Relaxed point defects in WZr4C5 (C2/m)

Each is one defect in a periodic cell, named by the atoms that it adds and removes. Nearby atoms may have rearranged, and its site needn't be the most stable one. Unless it was free, the lattice is the bulk crystal's, which may come from another functional.

Cu in place of one Zr atom (C40CuW8Zr31), relaxed in r2SCAN:
80
Lattice="3.9573 -6.5426 -6.9719 -3.9573 -6.5426 6.9719 -2.9388 0 -13.9283" pbc="T T T"
C -0.959 -9.797 -17.397
C -0.959 -3.288 -17.397
Cu 0.234 -6.543 -15.827
C -1.65 -8.172 -14.535
C -1.65 -4.913 -14.535
W -2.839 -6.543 -13.946
C 1.142 -6.543 -13.266
Zr -0.425 -8.143 -12.608
Zr -0.425 -4.942 -12.608
C -1.984 -9.83 -11.927
C -1.968 -6.543 -11.932
C -1.984 -3.256 -11.927
Zr -3.43 -11.458 -11.117
Zr -3.421 -8.188 -11.148
Zr 2.031 -6.543 -11.124
Zr -3.421 -4.897 -11.148
Zr -3.43 -1.627 -11.117
C 0.503 -8.178 -10.451
C 0.503 -4.908 -10.451
C -4.907 -6.543 -10.433
Zr -0.984 -9.813 -9.761
Zr -0.995 -6.543 -9.762
Zr -0.984 -3.272 -9.761
C -2.431 -8.189 -8.952
C 2.987 -6.543 -8.97
C -2.431 -4.896 -8.952
C -2.4 -11.444 -8.943
C -2.4 -1.641 -8.943
Zr -3.962 -9.865 -8.318
Zr 1.456 -8.17 -8.343
Zr -3.973 -6.543 -8.316
Zr 1.456 -4.915 -8.343
Zr -3.962 -3.22 -8.318
C -0.085 -9.791 -7.622
C -5.502 -8.199 -7.609
C -0.094 -6.543 -7.617
C -5.502 -4.887 -7.609
C -0.085 -3.294 -7.622
W -1.507 -11.509 -6.981
W -1.484 -8.222 -6.988
W -1.484 -4.863 -6.988
W -1.507 -1.576 -6.981
W -6.888 -6.543 -6.935
C -2.862 -9.821 -6.307
C 2.557 -8.19 -6.302
C -2.864 -6.543 -6.304
C 2.557 -4.895 -6.302
C -2.862 -3.264 -6.307
Zr 1.007 -9.808 -5.582
Zr -4.406 -8.187 -5.585
Zr 1.018 -6.543 -5.588
Zr -4.406 -4.899 -5.585
Zr 1.007 -3.277 -5.582
C -0.517 -8.184 -4.955
C -5.936 -6.543 -4.953
C -0.517 -4.902 -4.955
C -0.496 -11.456 -4.942
C -0.496 -1.629 -4.942
Zr -1.949 -9.816 -4.179
Zr -1.95 -6.543 -4.179
Zr -1.949 -3.269 -4.179
C -3.441 -8.182 -3.475
C 1.945 -6.543 -3.542
C -3.441 -4.903 -3.475
Zr 0.487 -11.441 -2.772
Zr -4.952 -6.543 -2.762
Zr 0.487 -1.644 -2.772
Zr 0.503 -8.151 -2.745
Zr 0.503 -4.934 -2.745
C -0.97 -9.825 -1.988
C -0.957 -6.543 -1.997
C -0.97 -3.26 -1.988
Zr -2.489 -8.184 -1.347
Zr -2.489 -4.901 -1.347
C -4.033 -6.543 -0.649
W -0.029 -9.909 0.026
W -0.029 -3.176 0.026
C -1.414 -8.203 0.681
C -1.414 -4.882 0.681
Zr -2.923 -6.543 1.388

Cu in place of one W atom (C40CuW7Zr32), relaxed in r2SCAN:
80
Lattice="3.9573 -6.5426 -6.9719 -3.9573 -6.5426 6.9719 -2.9388 0 -13.9283" pbc="T T T"
Zr 0.013 -6.543 -15.327
C -1.537 -8.146 -14.598
C -1.537 -4.939 -14.598
C 1.102 -6.543 -13.278
Zr -0.458 -8.183 -12.577
Zr -0.458 -4.903 -12.577
C -1.973 -9.815 -11.93
C -1.982 -6.543 -11.933
C -1.973 -3.271 -11.93
Zr -3.403 -11.461 -11.177
Zr 1.981 -6.543 -11.155
Zr -3.403 -1.624 -11.177
Zr -3.431 -8.18 -11.141
Zr -3.431 -4.905 -11.141
C 0.499 -8.183 -10.456
C 0.499 -4.902 -10.456
C -4.923 -6.543 -10.424
Zr -0.978 -9.812 -9.752
Zr -0.99 -6.543 -9.751
Zr -0.978 -3.273 -9.752
C 2.935 -6.543 -9.078
C -2.422 -11.454 -8.961
C -2.439 -8.177 -8.959
C -2.439 -4.909 -8.959
C -2.422 -1.631 -8.961
Zr -3.934 -9.843 -8.349
Zr 1.482 -8.171 -8.337
Zr -3.981 -6.543 -8.32
Zr 1.482 -4.915 -8.337
Zr -3.934 -3.242 -8.349
C -0.082 -9.813 -7.622
C -5.485 -8.296 -7.62
C -0.079 -6.543 -7.621
C -5.485 -4.789 -7.62
C -0.082 -3.272 -7.622
W -1.469 -11.466 -6.964
W -1.469 -8.181 -6.964
W -1.469 -4.904 -6.964
W -1.469 -1.619 -6.964
C -2.857 -9.813 -6.307
C 2.547 -8.296 -6.308
C -2.859 -6.543 -6.307
C 2.547 -4.789 -6.308
C -2.857 -3.272 -6.307
Zr 0.996 -9.843 -5.58
Zr -4.421 -8.171 -5.591
Zr 1.042 -6.543 -5.609
Zr -4.421 -4.915 -5.591
Zr 0.996 -3.242 -5.58
C -0.516 -11.454 -4.967
C -0.5 -8.177 -4.969
C -0.5 -4.909 -4.969
C -0.516 -1.631 -4.967
C -5.874 -6.543 -4.85
Zr -1.961 -9.812 -4.176
Zr -1.949 -6.543 -4.177
Zr -1.961 -3.273 -4.176
C -3.437 -8.183 -3.472
C 1.984 -6.543 -3.505
C -3.437 -4.902 -3.472
C 1.979 -3.271 -3.486
Zr 0.464 -11.461 -2.751
Zr 0.492 -8.18 -2.787
Zr -4.92 -6.543 -2.774
Zr 0.492 -4.905 -2.787
Zr 0.464 -1.624 -2.751
C -0.966 -9.815 -1.999
C -0.957 -6.543 -1.995
C -0.966 -3.271 -1.999
Zr -2.48 -8.183 -1.351
Zr -2.48 -4.903 -1.351
C -4.04 -6.543 -0.651
W 0 -9.911 0
W 0 -6.543 0
W 0 -3.174 0
Cu 0 0 0
C -1.402 -8.146 0.67
C -1.402 -4.939 0.67
Zr -2.951 -6.543 1.398
C -1.979 -3.271 3.486

Cu in place of one C atom (C39CuW8Zr32), relaxed in r2SCAN:
80
Lattice="3.9573 -6.5426 -6.9719 -3.9573 -6.5426 6.9719 -2.9388 0 -13.9283" pbc="T T T"
C -0.95 -6.543 -17.417
Zr 0.059 -6.543 -15.287
C -1.55 -8.154 -14.589
C -1.55 -4.931 -14.589
W -2.877 -6.543 -13.943
C 1.093 -6.543 -13.273
Zr -0.464 -8.169 -12.553
Zr -0.464 -4.916 -12.553
C -1.975 -9.818 -11.925
C -1.962 -6.543 -11.927
C -1.975 -3.267 -11.925
Zr 2.028 -6.543 -11.213
Zr -3.432 -11.438 -11.13
Zr -3.401 -8.195 -11.141
Zr -3.401 -4.891 -11.141
Zr -3.432 -1.647 -11.13
C 0.513 -8.176 -10.452
C 0.513 -4.909 -10.452
C -4.907 -6.543 -10.448
Zr -0.982 -6.543 -9.771
Zr -0.987 -9.817 -9.75
Zr -0.987 -3.268 -9.75
C -2.432 -11.421 -8.953
C -2.431 -8.162 -8.96
C 2.99 -6.543 -8.985
C -2.431 -4.923 -8.96
C -2.432 -1.664 -8.953
Zr -4.007 -9.799 -8.335
Zr 1.457 -8.155 -8.346
Zr -3.961 -6.543 -8.34
Zr 1.457 -4.93 -8.346
Zr -4.007 -3.286 -8.335
C -0.096 -9.797 -7.619
C -5.51 -8.152 -7.62
C -0.077 -6.543 -7.629
C -5.51 -4.933 -7.62
C -0.096 -3.288 -7.619
W -1.462 -8.106 -6.989
W -6.838 -6.543 -6.957
W -1.462 -4.979 -6.989
W -1.586 -11.163 -6.918
W -1.586 -1.922 -6.918
C -2.898 -9.772 -6.289
C 2.578 -8.196 -6.313
C -2.852 -6.543 -6.313
C 2.578 -4.889 -6.313
C -2.898 -3.313 -6.289
Zr 1.013 -9.815 -5.592
Zr -4.406 -8.186 -5.605
Zr 1.045 -6.543 -5.595
Zr -4.406 -4.899 -5.605
Zr 1.013 -3.27 -5.592
C -0.505 -11.429 -4.984
C -0.495 -8.16 -4.962
C -5.937 -6.543 -4.962
C -0.495 -4.925 -4.962
C -0.505 -1.657 -4.984
Zr -1.951 -9.805 -4.164
Zr -1.939 -6.543 -4.166
Zr -1.951 -3.28 -4.164
C 1.976 -9.813 -3.483
C -3.449 -8.173 -3.474
C -3.449 -4.912 -3.474
C 1.976 -3.272 -3.483
Zr -4.967 -6.543 -2.944
Zr 0.47 -11.447 -2.779
Zr 0.504 -8.168 -2.795
Zr 0.504 -4.917 -2.795
Zr 0.47 -1.638 -2.779
C -0.967 -9.819 -2.008
C -0.95 -6.543 -2.011
C -0.967 -3.266 -2.008
Zr -2.378 -8.253 -1.396
Zr -2.378 -4.832 -1.396
Cu -4.191 -6.543 -0.579
W -0.037 -9.855 0.036
W -0.037 -3.23 0.036
C -1.382 -8.197 0.669
C -1.382 -4.888 0.669
Zr -2.801 -6.543 1.466
